Relaxed structures: Pm-3m HfRu(110) on C2/c Ta2O5(110)

5 cells of HfRu(110) on 2 of Ta2O5(110), with [1-1-1] along [001]; the film is strained by +2.3% and −2.2% in the plane and −0.2% along its normal. The learned potential PET-MAD placed the film on the substrate, for up to three pairs of terminations. DFT then relaxed up to 6 Å on each side of the interface, with the rest of the substrate held and the rest of the film rigid, and the same atoms of each slab alone.

The interface (30 Hf, 80 O, 30 Ru and 32 Ta atoms), relaxed in r2SCAN+rVV10:
172
Lattice="5.5109 0 0 2.3409 13.3096 0 0 0 44.8" pbc="T T F"
O 6.576 6.513 7.055
O 4.991 13.168 7.055
O 2.091 3.45 7.188
O 6.016 10.105 7.188
Ta 2.144 1.623 7.702
Ta 6.07 8.278 7.702
O 5.141 3.926 8.109
O 3.556 10.581 8.109
O 0.434 1.407 8.208
O 4.36 8.062 8.208
Ta 1.289 5.003 8.298
Ta 5.215 11.658 8.298
O 3.337 1.763 9.065
O 2.851 5.627 9.145
O 1.752 8.418 9.065
O 6.777 12.282 9.145
Ta 4.984 2.69 9.531
Ta 3.399 9.345 9.531
O 5.647 5.959 9.622
O 4.062 12.613 9.622
O 1.294 3.523 9.957
O 5.22 10.177 9.957
O 4.011 3.858 10.691
Ta 4.089 6.007 10.666
O 2.426 10.512 10.691
Ta 2.504 12.662 10.666
O 5.396 1.186 10.769
O 3.811 7.841 10.769
O 2.562 1.565 11.689
Ta 2.196 3.437 11.735
O 6.488 8.22 11.689
Ta 6.122 10.092 11.735
O 2.304 5.546 11.788
O 6.23 12.2 11.788
O 5.046 5.787 12.468
O 3.461 12.442 12.468
O 0.659 3.413 12.728
O 4.585 10.068 12.728
Ta 2.908 0.199 12.953
Ta 1.323 6.854 12.953
O 3.414 3.611 13.236
O 1.829 10.266 13.236
O 4.437 0.906 13.706
O 2.852 7.561 13.706
Ta 4.943 4.319 13.989
Ta 3.358 10.973 13.989
O 1.682 1.105 14.214
O 5.608 7.76 14.214
O 1.221 5.385 14.474
O 5.146 12.04 14.474
O 3.976 5.638 15.122
O 2.391 12.293 15.122
Ta 5.664 1.094 15.247
Ta 4.079 7.749 15.247
O 5.304 2.971 15.296
O 3.719 9.626 15.296
O 2.548 3.305 16.153
Ta 2.188 5.182 16.202
O 6.474 9.96 16.153
Ta 6.114 11.837 16.202
O 3.876 0.638 16.327
O 2.291 7.293 16.327
O 1.12 0.891 16.974
O 5.046 7.546 16.974
O 6.17 5.171 17.234
O 4.585 11.826 17.234
Ta 2.908 1.957 17.46
Ta 6.834 8.612 17.46
O 3.414 5.37 17.743
O 7.34 12.024 17.743
O 4.437 2.665 18.212
O 2.852 9.319 18.212
Ta 4.943 6.077 18.496
Ta 3.358 12.732 18.496
O 1.682 2.863 18.721
O 5.608 9.518 18.721
O 2.806 0.489 18.981
O 6.731 7.144 18.981
O 3.954 7.406 19.632
O 5.559 0.716 19.652
Ta 5.664 2.869 19.735
Ta 4.067 9.504 19.736
O 5.303 4.737 19.785
O 3.686 11.372 19.793
O 2.506 5.032 20.617
Ta 3.816 0.256 20.743
Ta 2.159 6.834 20.714
O 3.892 2.397 20.755
O 2.232 9.122 20.848
O 6.325 11.709 20.93
O 1.103 2.774 21.474
O 4.927 9.398 21.56
O 2.209 0.333 21.701
O 6.11 6.819 21.79
Ta 3.017 3.628 21.979
Ta 6.827 10.195 22.099
O 3.356 7.201 22.165
O 5.002 0.625 22.291
O 4.628 4.422 22.488
O 2.726 11.174 22.788
Ta 1.122 1.282 22.968
Ta 4.902 7.851 22.993
O 2.81 2.335 23.324
O 2.128 4.926 23.264
O 6.595 8.813 23.434
Ta 5.93 4.743 23.819
O 5.838 11.184 24.099
O 5.936 2.818 24.246
Ta 3.976 11.075 24.247
O 4.894 6.394 24.302
O 3.889 9.011 24.258
O 3.877 13.256 24.294
Hf 2.511 8.511 26.044
Hf 6.333 11.139 26.212
Hf 2.133 0.378 26.277
Hf 5.865 3.068 26.338
Hf 4.204 5.798 26.269
Ru 3.16 3.103 26.526
Ru 1.498 5.752 26.477
Ru 5.321 8.584 26.508
Ru 4.851 0.402 26.61
Ru 3.486 11.128 26.587
Hf 6.12 7.13 28.539
Hf 3.997 1.78 28.633
Ru 5.043 4.448 28.633
Hf 2.293 4.455 28.586
Ru 3.342 7.13 28.577
Hf 4.368 9.742 28.63
Ru 7.125 9.775 28.649
Ru 1.266 1.775 28.664
Hf 2.574 12.448 28.692
Ru 5.33 12.418 28.687
Hf 2.144 0.454 30.911
Ru 4.897 0.458 30.941
Ru 3.161 3.125 30.923
Hf 5.918 3.125 30.892
Ru 1.429 5.785 30.904
Hf 4.188 5.792 30.867
Hf 2.447 8.437 30.875
Ru 5.206 8.43 30.913
Ru 3.466 11.095 30.939
Hf 6.217 11.089 30.902
Ru 1.276 1.786 33.164
Hf 4.031 1.786 33.164
Hf 2.295 4.448 33.164
Ru 5.05 4.448 33.164
Ru 3.314 7.11 33.164
Hf 6.07 7.11 33.164
Hf 4.333 9.772 33.164
Ru 7.089 9.772 33.164
Hf 2.597 12.434 33.164
Ru 5.353 12.434 33.164
Ru 4.902 0.455 35.45
Ru 3.165 3.117 35.45
Ru 1.429 5.779 35.45
Ru 5.204 8.441 35.45
Ru 3.468 11.102 35.45
Hf 2.147 0.455 35.489
Hf 5.922 3.117 35.489
Hf 4.186 5.779 35.489
Hf 2.449 8.441 35.489
Hf 6.224 11.103 35.489
Ru 1.278 1.785 37.555
Ru 5.053 4.447 37.555
Ru 3.316 7.109 37.555
Ru 7.091 9.771 37.555
Ru 5.355 12.433 37.555
Hf 4.036 1.784 37.768
Hf 2.3 4.446 37.768
Hf 6.075 7.108 37.768
Hf 4.339 9.77 37.768
Hf 2.602 12.432 37.768

The strained slab of Pm-3m HfRu(110) alone (30 Hf and 30 Ru atoms), relaxed in r2SCAN+rVV10:
60
Lattice="5.5109 0 0 2.3409 13.3096 0 0 0 25.6" pbc="T T F"
Hf 2.054 0.494 7.114
Hf 5.827 3.155 7.114
Hf 4.092 5.818 7.114
Hf 2.355 8.479 7.114
Hf 6.13 11.141 7.114
Ru 4.81 0.494 7.286
Ru 3.074 3.156 7.286
Ru 1.338 5.818 7.286
Ru 5.112 8.48 7.287
Ru 3.376 11.142 7.286
Ru 1.185 1.825 9.407
Hf 3.94 1.825 9.376
Hf 2.204 4.487 9.376
Ru 4.96 4.487 9.407
Ru 3.224 7.149 9.407
Hf 5.979 7.149 9.376
Hf 4.243 9.811 9.376
Ru 6.998 9.811 9.406
Hf 2.506 12.473 9.377
Ru 5.262 12.473 9.406
Hf 2.052 0.494 11.669
Ru 4.808 0.494 11.684
Ru 3.071 3.156 11.684
Hf 5.827 3.156 11.669
Ru 1.335 5.818 11.684
Hf 4.091 5.818 11.669
Hf 2.354 8.48 11.669
Ru 5.11 8.48 11.684
Ru 3.374 11.142 11.684
Hf 6.129 11.142 11.669
Ru 1.183 1.826 13.934
Hf 3.938 1.826 13.934
Hf 2.202 4.488 13.934
Ru 4.957 4.488 13.934
Ru 3.221 7.15 13.934
Hf 5.977 7.15 13.934
Hf 4.241 9.812 13.934
Ru 6.996 9.812 13.934
Hf 2.504 12.473 13.934
Ru 5.26 12.473 13.934
Ru 4.809 0.494 16.219
Ru 3.072 3.156 16.219
Ru 1.336 5.818 16.219
Ru 5.111 8.48 16.219
Ru 3.375 11.142 16.219
Hf 2.054 0.494 16.258
Hf 5.829 3.156 16.258
Hf 4.093 5.818 16.258
Hf 2.357 8.48 16.258
Hf 6.131 11.142 16.258
Ru 1.185 1.825 18.324
Ru 4.96 4.487 18.324
Ru 3.223 7.149 18.324
Ru 6.998 9.81 18.324
Ru 5.262 12.472 18.324
Hf 3.943 1.823 18.537
Hf 2.207 4.485 18.537
Hf 5.982 7.147 18.537
Hf 4.246 9.809 18.537
Hf 2.51 12.471 18.537
